Relaxed structures from a DFT study of Te(SiMe3)2 adsorbed on bare Cu(111)

They can include metastable forms and reference structures, such as a clean host or a free molecule. Learned potentials proposed many of the starting structures, and made any amorphous part.

A slab (C6Cu108H18Si2Te), relaxed in r2SCAN+rVV10 with the first 54 atoms held:
135
Lattice="13.0813 0 0 -6.5407 11.3288 0 0 0 30" pbc="T T F"
Cu 2.907 0 5
Cu 7.267 0 5
Cu 11.628 0 5
Cu 0.727 1.259 5
Cu 5.087 1.259 5
Cu 9.448 1.259 5
Cu -1.454 2.518 5
Cu 2.907 2.518 5
Cu 7.267 2.518 5
Cu 0.727 3.776 5
Cu 5.087 3.776 5
Cu 9.448 3.776 5
Cu -1.454 5.035 5
Cu 2.907 5.035 5
Cu 7.267 5.035 5
Cu -3.634 6.294 5
Cu 0.727 6.294 5
Cu 5.087 6.294 5
Cu -1.454 7.553 5
Cu 2.907 7.553 5
Cu 7.267 7.553 5
Cu -3.634 8.811 5
Cu 0.727 8.811 5
Cu 5.087 8.811 5
Cu -5.814 10.07 5
Cu -1.454 10.07 5
Cu 2.907 10.07 5
Cu 1.454 0 7.056
Cu 5.814 0 7.056
Cu 10.174 0 7.056
Cu -0.727 1.259 7.056
Cu 3.634 1.259 7.056
Cu 7.994 1.259 7.056
Cu 1.454 2.518 7.056
Cu 5.814 2.518 7.056
Cu 10.174 2.518 7.056
Cu -0.727 3.776 7.056
Cu 3.634 3.776 7.056
Cu 7.994 3.776 7.056
Cu -2.907 5.035 7.056
Cu 1.454 5.035 7.056
Cu 5.814 5.035 7.056
Cu -0.727 6.294 7.056
Cu 3.634 6.294 7.056
Cu 7.994 6.294 7.056
Cu -2.907 7.553 7.056
Cu 1.454 7.553 7.056
Cu 5.814 7.553 7.056
Cu -5.087 8.811 7.056
Cu -0.727 8.811 7.056
Cu 3.634 8.811 7.056
Cu -2.907 10.07 7.056
Cu 1.454 10.07 7.056
Cu 5.814 10.07 7.056
Cu 2.17 1.25 9.095
Cu 6.535 1.244 9.099
Cu 10.889 1.243 9.097
Cu -0.011 2.504 9.093
Cu 4.354 2.504 9.098
Cu 8.71 2.501 9.096
Cu 2.176 3.765 9.093
Cu 6.535 3.76 9.098
Cu 10.889 3.763 9.093
Cu -0.008 5.026 9.093
Cu 4.357 5.021 9.097
Cu 8.72 5.028 9.116
Cu -2.189 6.292 9.121
Cu 2.176 6.284 9.093
Cu 6.533 6.277 9.099
Cu -0.026 7.542 9.13
Cu 4.356 7.539 9.099
Cu 8.716 7.531 9.109
Cu -2.182 8.786 9.12
Cu 2.173 8.797 9.097
Cu 6.531 8.798 9.095
Cu -4.369 10.058 9.091
Cu -0.003 10.058 9.096
Cu 4.352 10.056 9.1
Cu -2.187 11.316 9.092
Cu 2.172 11.314 9.1
Cu 6.53 11.317 9.097
Cu 0.714 1.239 11.136
Cu 5.08 1.246 11.136
Cu 9.435 1.237 11.142
Cu 2.898 2.499 11.137
Cu 7.256 2.496 11.142
Cu 11.616 2.488 11.128
Cu 0.725 3.748 11.121
Cu 9.433 3.745 11.134
Cu 5.077 3.755 11.139
Cu -1.452 4.993 11.11
Cu 2.904 5.012 11.131
Cu 7.245 5.01 11.141
Cu 0.732 6.268 11.12
Cu 5.073 6.274 11.14
Cu 2.901 7.536 11.133
Cu 7.238 7.537 11.135
Cu -3.663 8.808 11.113
Cu 0.73 8.806 11.142
Cu 5.072 8.793 11.142
Cu -1.451 10.067 11.122
Cu 2.898 10.053 11.143
Cu 7.245 10.054 11.13
Cu -3.647 11.319 11.117
Cu 0.72 11.315 11.146
Cu 5.074 11.31 11.139
Cu 9.418 6.266 11.182
Cu -1.452 7.543 11.254
H -2.868 10.89 13.437
H -0.905 3.622 13.495
H 1.273 5.829 13.486
Te -2.458 6.983 13.663
H -4.369 10.11 13.961
H -0.152 9.801 14.317
C -3.391 10.46 14.298
C 1.032 6.125 14.513
C -1.041 3.826 14.563
H 1.186 7.203 14.589
H 11.022 3.536 14.831
Si -0.692 5.604 14.975
H -3.55 11.266 15.023
H -0.341 3.185 15.109
Si -2.386 9.13 15.118
H 1.75 5.626 15.172
C -0.607 9.653 15.301
H -0.564 10.607 15.835
H -0.005 8.929 15.853
H -4.244 8.4 16.568
C -3.209 8.701 16.74
C -0.976 5.88 16.803
H -2.004 5.668 17.099
H -0.715 6.888 17.126
H -0.324 5.183 17.339
H -2.711 7.909 17.295
H -3.222 9.598 17.367

A slab (C6Cu108H18Si2Te), relaxed in r2SCAN+rVV10 with the first 54 atoms held:
135
Lattice="13.0813 0 0 -6.5407 11.3288 0 0 0 30" pbc="T T F"
Cu 2.907 0 5
Cu 7.267 0 5
Cu 11.628 0 5
Cu 0.727 1.259 5
Cu 5.087 1.259 5
Cu 9.448 1.259 5
Cu -1.454 2.518 5
Cu 2.907 2.518 5
Cu 7.267 2.518 5
Cu 0.727 3.776 5
Cu 5.087 3.776 5
Cu 9.448 3.776 5
Cu -1.454 5.035 5
Cu 2.907 5.035 5
Cu 7.267 5.035 5
Cu -3.634 6.294 5
Cu 0.727 6.294 5
Cu 5.087 6.294 5
Cu -1.454 7.553 5
Cu 2.907 7.553 5
Cu 7.267 7.553 5
Cu -3.634 8.811 5
Cu 0.727 8.811 5
Cu 5.087 8.811 5
Cu -5.814 10.07 5
Cu -1.454 10.07 5
Cu 2.907 10.07 5
Cu 1.454 0 7.056
Cu 5.814 0 7.056
Cu 10.174 0 7.056
Cu -0.727 1.259 7.056
Cu 3.634 1.259 7.056
Cu 7.994 1.259 7.056
Cu 1.454 2.518 7.056
Cu 5.814 2.518 7.056
Cu 10.174 2.518 7.056
Cu -0.727 3.776 7.056
Cu 3.634 3.776 7.056
Cu 7.994 3.776 7.056
Cu -2.907 5.035 7.056
Cu 1.454 5.035 7.056
Cu 5.814 5.035 7.056
Cu -0.727 6.294 7.056
Cu 3.634 6.294 7.056
Cu 7.994 6.294 7.056
Cu -2.907 7.553 7.056
Cu 1.454 7.553 7.056
Cu 5.814 7.553 7.056
Cu -5.087 8.811 7.056
Cu -0.727 8.811 7.056
Cu 3.634 8.811 7.056
Cu -2.907 10.07 7.056
Cu 1.454 10.07 7.056
Cu 5.814 10.07 7.056
Cu 2.175 1.246 9.098
Cu 6.534 1.243 9.093
Cu 10.897 1.252 9.111
Cu -0.014 2.503 9.11
Cu 4.355 2.503 9.098
Cu 8.721 2.51 9.107
Cu 2.176 3.763 9.092
Cu 6.531 3.764 9.092
Cu 10.898 3.762 9.112
Cu -0.023 5.017 9.119
Cu 4.356 5.023 9.096
Cu 8.722 5.02 9.109
Cu -2.185 6.269 9.118
Cu 2.173 6.279 9.094
Cu 6.534 6.285 9.096
Cu -0.009 7.541 9.094
Cu 4.354 7.541 9.095
Cu 8.713 7.543 9.097
Cu -2.191 8.8 9.095
Cu 2.172 8.797 9.097
Cu 6.532 8.801 9.099
Cu -4.368 10.058 9.101
Cu -0.011 10.056 9.095
Cu 4.35 10.057 9.097
Cu -2.188 11.315 9.099
Cu 2.17 11.312 9.093
Cu 6.533 11.314 9.1
Cu 0.731 1.226 11.138
Cu 5.078 1.238 11.138
Cu 9.43 1.225 11.123
Cu 2.903 2.496 11.141
Cu 7.249 2.497 11.12
Cu 0.739 3.752 11.121
Cu 5.075 3.756 11.137
Cu 2.905 5.015 11.129
Cu 7.246 5.019 11.122
Cu 0.718 6.281 11.117
Cu 5.073 6.276 11.136
Cu 9.423 6.299 11.134
Cu -1.466 7.55 11.134
Cu 2.899 7.536 11.13
Cu 7.252 7.539 11.138
Cu -3.645 8.799 11.143
Cu 0.717 8.8 11.131
Cu 5.074 8.79 11.139
Cu 2.894 10.047 11.139
Cu 7.258 10.048 11.141
Cu -1.463 10.053 11.142
Cu -3.639 11.308 11.141
Cu 0.712 11.305 11.133
Cu 5.079 11.293 11.139
Cu 11.631 2.472 11.175
Cu 9.425 3.762 11.163
Cu -1.478 5.029 11.209
H 0.565 6.788 13.406
H 8.047 1.697 13.516
H 7.246 4.679 13.511
Te -1.928 3.726 13.623
H 1.368 5.293 13.916
H -2.32 7.357 14.232
C 0.754 6.128 14.26
H 8.186 5.874 14.406
C 7.719 4.89 14.476
C 8.272 1.838 14.578
H 8.984 1.065 14.873
Si 8.916 3.543 14.94
H 1.339 6.701 14.989
H 7.34 1.681 15.132
Si -0.826 5.584 15.07
H 6.925 4.937 15.229
C -2.034 6.992 15.223
H -2.943 6.716 15.76
H -1.562 7.821 15.759
H 0.317 3.97 16.545
C -0.377 4.797 16.705
C 9.322 3.663 16.761
H 10.082 2.942 17.064
H 9.638 4.661 17.064
H 8.403 3.429 17.309
H -1.226 4.426 17.273
H 0.137 5.548 17.314

A slab (C6Cu108H18Si2Te), relaxed in r2SCAN+rVV10 with the first 54 atoms held:
135
Lattice="13.0813 0 0 -6.5407 11.3288 0 0 0 30" pbc="T T F"
Cu 2.907 0 5
Cu 7.267 0 5
Cu 11.628 0 5
Cu 0.727 1.259 5
Cu 5.087 1.259 5
Cu 9.448 1.259 5
Cu -1.454 2.518 5
Cu 2.907 2.518 5
Cu 7.267 2.518 5
Cu 0.727 3.776 5
Cu 5.087 3.776 5
Cu 9.448 3.776 5
Cu -1.454 5.035 5
Cu 2.907 5.035 5
Cu 7.267 5.035 5
Cu -3.634 6.294 5
Cu 0.727 6.294 5
Cu 5.087 6.294 5
Cu -1.454 7.553 5
Cu 2.907 7.553 5
Cu 7.267 7.553 5
Cu -3.634 8.811 5
Cu 0.727 8.811 5
Cu 5.087 8.811 5
Cu -5.814 10.07 5
Cu -1.454 10.07 5
Cu 2.907 10.07 5
Cu 1.454 0 7.056
Cu 5.814 0 7.056
Cu 10.174 0 7.056
Cu -0.727 1.259 7.056
Cu 3.634 1.259 7.056
Cu 7.994 1.259 7.056
Cu 1.454 2.518 7.056
Cu 5.814 2.518 7.056
Cu 10.174 2.518 7.056
Cu -0.727 3.776 7.056
Cu 3.634 3.776 7.056
Cu 7.994 3.776 7.056
Cu -2.907 5.035 7.056
Cu 1.454 5.035 7.056
Cu 5.814 5.035 7.056
Cu -0.727 6.294 7.056
Cu 3.634 6.294 7.056
Cu 7.994 6.294 7.056
Cu -2.907 7.553 7.056
Cu 1.454 7.553 7.056
Cu 5.814 7.553 7.056
Cu -5.087 8.811 7.056
Cu -0.727 8.811 7.056
Cu 3.634 8.811 7.056
Cu -2.907 10.07 7.056
Cu 1.454 10.07 7.056
Cu 5.814 10.07 7.056
Cu 2.173 1.245 9.092
Cu 6.534 1.241 9.093
Cu 10.905 1.261 9.13
Cu -0.02 2.505 9.118
Cu 4.359 2.504 9.095
Cu 8.716 2.502 9.093
Cu 2.175 3.763 9.091
Cu 6.535 3.765 9.094
Cu 10.904 3.759 9.122
Cu -0.015 5.024 9.109
Cu 4.355 5.023 9.096
Cu 8.715 5.025 9.094
Cu -2.185 6.272 9.116
Cu 2.173 6.283 9.095
Cu 6.532 6.285 9.098
Cu -0.009 7.541 9.099
Cu 4.351 7.54 9.1
Cu 8.711 7.544 9.097
Cu -2.19 8.798 9.098
Cu 2.171 8.795 9.099
Cu 6.53 8.799 9.101
Cu -4.37 10.056 9.099
Cu -0.009 10.053 9.097
Cu 4.35 10.057 9.097
Cu -2.188 11.314 9.098
Cu 2.173 11.31 9.093
Cu 6.531 11.312 9.095
Cu 0.725 1.219 11.12
Cu 5.078 1.237 11.137
Cu 9.424 1.229 11.12
Cu 2.905 2.494 11.116
Cu 7.245 2.493 11.122
Cu 0.738 3.765 11.111
Cu 5.076 3.758 11.134
Cu 9.41 3.759 11.111
Cu 2.904 5.025 11.128
Cu 7.247 5.021 11.13
Cu 0.727 6.289 11.138
Cu 5.075 6.276 11.14
Cu 9.426 6.284 11.133
Cu -1.463 7.547 11.142
Cu 2.898 7.536 11.144
Cu 7.253 7.535 11.141
Cu -3.646 8.793 11.14
Cu 0.718 8.796 11.142
Cu 5.075 8.789 11.143
Cu 2.896 10.045 11.135
Cu 7.258 10.045 11.143
Cu -1.464 10.051 11.14
Cu -3.64 11.303 11.136
Cu 0.71 11.305 11.133
Cu 5.08 11.291 11.139
Cu -1.463 5.038 11.184
Cu 11.62 2.484 11.252
H 2.219 2.184 13.422
H 8.896 0.859 13.515
H 7.963 3.813 13.501
Te -1.423 3.643 13.658
H 2.244 3.88 13.932
H 0.003 0.299 14.337
C 2.095 2.855 14.279
C 9.295 0.942 14.533
H 10.185 0.314 14.588
C 8.207 3.84 14.568
H 8.414 4.877 14.838
H 2.888 2.621 14.998
Si 9.627 2.715 14.983
Si 0.455 2.597 15.111
H 7.317 3.509 15.114
H 8.539 0.532 15.213
C 0.093 0.781 15.315
H 0.922 0.304 15.846
H 12.259 0.59 15.877
H 0.685 4.599 16.532
C 0.468 3.546 16.721
C 10.01 2.853 16.808
H 10.794 2.169 17.132
H 10.286 3.868 17.097
H -0.463 3.485 17.28
H 9.097 2.588 17.352
H 1.27 3.148 17.35

The free adsorbate (C6H18Si2Te), relaxed in r2SCAN+rVV10:
27
C6H18Si2Te
Te 1.011 -0.717 -1.529
C 2.844 2.192 -0.821
Si 1.183 1.491 -0.33
C 1.115 1.273 1.528
C -0.176 2.652 -0.881
H 3.66 1.551 -0.484
H 2.926 2.299 -1.904
H 2.981 3.181 -0.375
H 1.29 2.237 2.014
H 1.88 0.576 1.872
H 0.145 0.905 1.864
H -1.166 2.26 -0.645
H -0.132 2.817 -1.958
H -0.068 3.621 -0.383
C -0.212 -2.337 1.475
Si -0.855 -1.724 -0.17
C -2.245 -0.501 0.103
C -1.477 -3.171 -1.176
H 0.198 -1.528 2.08
H 0.579 -3.076 1.329
H -1.019 -2.809 2.042
H -1.934 0.345 0.717
H -2.621 -0.113 -0.845
H -3.072 -0.998 0.619
H -0.68 -3.889 -1.377
H -2.268 -3.693 -0.629
H -1.886 -2.845 -2.133

A slab (C6Cu108H18Si2Te), relaxed in rev-vdW-DF2 with the first 54 atoms held:
135
Lattice="13.2553 0 0 -6.6277 11.4794 0 0 0 30.399" pbc="T T F"
Cu 2.946 0 5.066
Cu 7.364 0 5.066
Cu 11.783 0 5.066
Cu 0.737 1.276 5.066
Cu 5.155 1.276 5.066
Cu 9.574 1.276 5.066
Cu -1.473 2.551 5.066
Cu 2.946 2.551 5.066
Cu 7.364 2.551 5.066
Cu 0.737 3.826 5.066
Cu 5.155 3.826 5.066
Cu 9.574 3.826 5.066
Cu -1.473 5.102 5.066
Cu 2.946 5.102 5.066
Cu 7.364 5.102 5.066
Cu -3.682 6.378 5.066
Cu 0.737 6.378 5.066
Cu 5.155 6.378 5.066
Cu -1.473 7.654 5.066
Cu 2.946 7.654 5.066
Cu 7.364 7.654 5.066
Cu -3.682 8.928 5.066
Cu 0.737 8.928 5.066
Cu 5.155 8.928 5.066
Cu -5.891 10.204 5.066
Cu -1.473 10.204 5.066
Cu 2.946 10.204 5.066
Cu 1.473 0 7.15
Cu 5.891 0 7.15
Cu 10.309 0 7.15
Cu -0.737 1.276 7.15
Cu 3.682 1.276 7.15
Cu 8.1 1.276 7.15
Cu 1.473 2.551 7.15
Cu 5.891 2.551 7.15
Cu 10.309 2.551 7.15
Cu -0.737 3.826 7.15
Cu 3.682 3.826 7.15
Cu 8.1 3.826 7.15
Cu -2.946 5.102 7.15
Cu 1.473 5.102 7.15
Cu 5.891 5.102 7.15
Cu -0.737 6.378 7.15
Cu 3.682 6.378 7.15
Cu 8.1 6.378 7.15
Cu -2.946 7.654 7.15
Cu 1.473 7.654 7.15
Cu 5.891 7.654 7.15
Cu -5.155 8.928 7.15
Cu -0.737 8.928 7.15
Cu 3.682 8.928 7.15
Cu -2.946 10.204 7.15
Cu 1.473 10.204 7.15
Cu 5.891 10.204 7.15
Cu 2.201 1.259 9.219
Cu 6.617 1.258 9.217
Cu 11.035 1.257 9.209
Cu -0.007 2.539 9.226
Cu 4.408 2.535 9.219
Cu 8.826 2.534 9.209
Cu 2.192 3.811 9.23
Cu 6.617 3.81 9.218
Cu 11.045 3.821 9.242
Cu -0.022 5.078 9.243
Cu 4.412 5.084 9.216
Cu 8.825 5.087 9.215
Cu 2.201 6.358 9.213
Cu 6.619 6.361 9.22
Cu -0.012 7.635 9.211
Cu 4.411 7.635 9.216
Cu 8.829 7.636 9.216
Cu -2.223 8.912 9.211
Cu 2.2 8.909 9.213
Cu 6.618 8.911 9.22
Cu -4.43 10.189 9.218
Cu -0.013 10.188 9.213
Cu 4.408 10.185 9.217
Cu -2.221 11.465 9.217
Cu 2.196 11.457 9.213
Cu 6.618 11.461 9.215
Cu -2.211 6.34 9.251
Cu 0.725 1.236 11.287
Cu 5.141 1.249 11.288
Cu 9.552 1.243 11.261
Cu 2.937 2.52 11.294
Cu 7.343 2.523 11.283
Cu 11.764 2.502 11.262
Cu 0.738 3.788 11.317
Cu 5.141 3.801 11.291
Cu 9.539 3.802 11.266
Cu 2.938 5.078 11.285
Cu 7.343 5.076 11.293
Cu 0.734 6.371 11.261
Cu 5.141 6.351 11.29
Cu 9.542 6.355 11.29
Cu -1.489 7.641 11.265
Cu 2.938 7.631 11.278
Cu 7.345 7.628 11.291
Cu -3.701 8.904 11.282
Cu 0.724 8.912 11.273
Cu 5.139 8.902 11.289
Cu -1.488 10.184 11.28
Cu 2.93 10.177 11.287
Cu 7.348 10.175 11.29
Cu 5.14 11.445 11.283
Cu -3.696 11.451 11.29
Cu 0.72 11.453 11.288
Cu -1.498 5.081 11.424
H 9.554 2.141 13.596
H 1.603 7.437 13.725
H -1.452 8.294 13.675
Te -0.633 4.505 13.922
H 10.911 1.267 14.351
H 8.972 5.12 14.374
C 10.08 1.961 14.548
C -1.548 8.013 14.738
C 1.474 7.264 14.806
H -2.577 7.66 14.898
H 2.213 6.511 15.119
H 9.37 1.465 15.232
Si -0.271 6.737 15.225
Si 10.65 3.556 15.337
H 1.701 8.213 15.321
H -1.396 8.928 15.336
C 9.275 4.828 15.392
H 8.394 4.394 15.894
H 9.566 5.735 15.941
H -1.092 2.433 16.962
C 11.324 3.139 17.042
C -0.39 6.403 17.072
H 0.248 5.567 17.391
H -1.421 6.21 17.397
H 10.52 2.643 17.612
H -1.598 4.011 17.614
H -0.042 7.312 17.592

A slab (C6Cu108H18Si2Te), relaxed in vdW-DF2 with the first 54 atoms held:
135
Lattice="13.7917 0 0 -6.8958 11.9439 0 0 0 31.629" pbc="T T F"
Cu 3.065 0 5.271
Cu 7.662 0 5.271
Cu 12.259 0 5.271
Cu 0.766 1.327 5.271
Cu 5.363 1.327 5.271
Cu 9.961 1.327 5.271
Cu -1.533 2.655 5.271
Cu 3.065 2.655 5.271
Cu 7.662 2.655 5.271
Cu 0.767 3.981 5.271
Cu 5.363 3.981 5.271
Cu 9.961 3.981 5.271
Cu -1.533 5.308 5.271
Cu 3.065 5.308 5.271
Cu 7.662 5.308 5.271
Cu -3.831 6.636 5.271
Cu 0.766 6.636 5.271
Cu 5.363 6.636 5.271
Cu -1.533 7.963 5.271
Cu 3.065 7.963 5.271
Cu 7.662 7.963 5.271
Cu -3.831 9.289 5.271
Cu 0.767 9.289 5.271
Cu 5.363 9.289 5.271
Cu -6.13 10.617 5.271
Cu -1.533 10.617 5.271
Cu 3.065 10.617 5.271
Cu 1.533 0 7.439
Cu 6.13 0 7.439
Cu 10.726 0 7.439
Cu -0.766 1.327 7.439
Cu 3.831 1.327 7.439
Cu 8.428 1.327 7.439
Cu 1.533 2.655 7.439
Cu 6.13 2.655 7.439
Cu 10.726 2.655 7.439
Cu -0.766 3.981 7.439
Cu 3.831 3.981 7.439
Cu 8.428 3.981 7.439
Cu -3.065 5.308 7.439
Cu 1.533 5.308 7.439
Cu 6.13 5.308 7.439
Cu -0.767 6.636 7.439
Cu 3.831 6.636 7.439
Cu 8.428 6.636 7.439
Cu -3.065 7.963 7.439
Cu 1.533 7.963 7.439
Cu 6.13 7.963 7.439
Cu -5.363 9.289 7.439
Cu -0.767 9.289 7.439
Cu 3.831 9.289 7.439
Cu -3.065 10.617 7.439
Cu 1.533 10.617 7.439
Cu 6.13 10.617 7.439
Cu 2.283 1.3 9.589
Cu 6.878 1.297 9.588
Cu 11.474 1.298 9.578
Cu -0.014 2.627 9.585
Cu 4.58 2.627 9.59
Cu 9.178 2.623 9.577
Cu 2.283 3.957 9.586
Cu 6.879 3.953 9.587
Cu 11.49 3.972 9.623
Cu -0.038 5.277 9.624
Cu 4.583 5.28 9.589
Cu 9.177 5.282 9.58
Cu -2.306 6.585 9.62
Cu 2.285 6.605 9.582
Cu 6.879 6.609 9.587
Cu -0.016 7.933 9.578
Cu 4.583 7.934 9.589
Cu 9.18 7.936 9.583
Cu -2.318 9.263 9.578
Cu 2.285 9.26 9.586
Cu 6.88 9.262 9.59
Cu -4.615 10.592 9.588
Cu -0.018 10.59 9.585
Cu 4.581 10.588 9.589
Cu -2.317 11.918 9.588
Cu 2.28 11.911 9.586
Cu 6.88 11.916 9.588
Cu 9.932 1.282 11.729
Cu 7.633 2.609 11.745
Cu 12.239 2.594 11.719
Cu 0.758 3.925 11.734
Cu 9.919 3.936 11.713
Cu 3.044 5.267 11.749
Cu 7.631 5.266 11.743
Cu 0.756 6.604 11.72
Cu 9.918 6.6 11.733
Cu -1.557 7.937 11.713
Cu 3.046 7.922 11.749
Cu -3.858 9.251 11.74
Cu 0.744 9.254 11.732
Cu -1.558 10.581 11.745
Cu 5.339 11.896 11.748
Cu 0.744 1.279 11.752
Cu 5.34 1.284 11.751
Cu 3.046 2.609 11.752
Cu 5.34 3.939 11.752
Cu 5.339 6.593 11.752
Cu 7.633 7.923 11.751
Cu 5.338 9.248 11.751
Cu 3.04 10.575 11.752
Cu 7.638 10.575 11.752
Cu -3.856 11.901 11.752
Cu 0.741 11.902 11.753
Cu -1.571 5.275 11.956
H 10.369 2.072 14.341
H 0.29 8.484 14.354
H 8.781 4.87 14.518
H -2.926 8.503 14.497
Te -1.187 5.07 14.872
C 10.548 2.133 15.417
C 0.294 8.332 15.435
H 11.497 1.634 15.631
C 8.925 4.799 15.599
C -2.829 8.379 15.578
H 1.203 7.785 15.696
H 9.749 1.577 15.919
H -3.727 7.873 15.941
H 0.342 9.32 15.909
Si 10.541 3.919 16.033
H 8.08 4.237 16.013
H 8.891 5.811 16.01
Si -1.257 7.433 16.032
H -2.797 9.377 16.028
C 10.8 3.923 17.911
C -1.153 7.212 17.913
H -2.006 3.541 18.186
H -0.349 6.531 18.2
H 10.686 4.918 18.344
H -2.086 6.839 18.338
H 10.046 3.273 18.367
H -0.948 8.187 18.367

The free adsorbate (C6H18Si2Te), relaxed in rev-vdW-DF2:
27
C6H18Si2Te
Te 1.259 -0.349 1.485
C -2.23 0.273 0.524
Si -0.786 1.139 1.363
C -0.394 2.74 0.459
C -1.223 1.518 3.15
H -2.028 0.065 -0.536
H -2.467 -0.679 1.02
H -3.123 0.917 0.574
H -1.274 3.404 0.471
H -0.117 2.561 -0.589
H 0.44 3.268 0.942
H -0.386 2.002 3.673
H -1.485 0.603 3.701
H -2.087 2.201 3.189
C -0.107 -2.598 -1.048
Si 1.195 -1.252 -0.878
C 0.869 0.108 -2.138
C 2.899 -1.989 -1.168
H -1.12 -2.211 -0.873
H 0.073 -3.408 -0.327
H -0.075 -3.027 -2.062
H -0.134 0.543 -2.024
H 1.606 0.918 -2.048
H 0.938 -0.31 -3.155
H 3.127 -2.771 -0.43
H 2.946 -2.445 -2.17
H 3.683 -1.222 -1.104

The free adsorbate (C6H18Si2Te), relaxed in vdW-DF2:
27
C6H18Si2Te
Te 1.286 -0.357 1.517
C -2.256 0.273 0.553
Si -0.802 1.155 1.395
C -0.418 2.76 0.462
C -1.249 1.556 3.192
H -2.054 0.069 -0.501
H -2.486 -0.675 1.043
H -3.148 0.907 0.602
H -1.298 3.413 0.458
H -0.137 2.567 -0.576
H 0.405 3.301 0.935
H -0.419 2.043 3.71
H -1.511 0.654 3.748
H -2.108 2.235 3.223
C -0.104 -2.612 -1.075
Si 1.225 -1.272 -0.894
C 0.901 0.106 -2.159
C 2.935 -2.03 -1.198
H -1.105 -2.216 -0.89
H 0.066 -3.43 -0.372
H -0.087 -3.025 -2.089
H -0.096 0.536 -2.047
H 1.63 0.914 -2.064
H 0.974 -0.301 -3.173
H 3.16 -2.811 -0.468
H 2.975 -2.481 -2.195
H 3.722 -1.275 -1.136
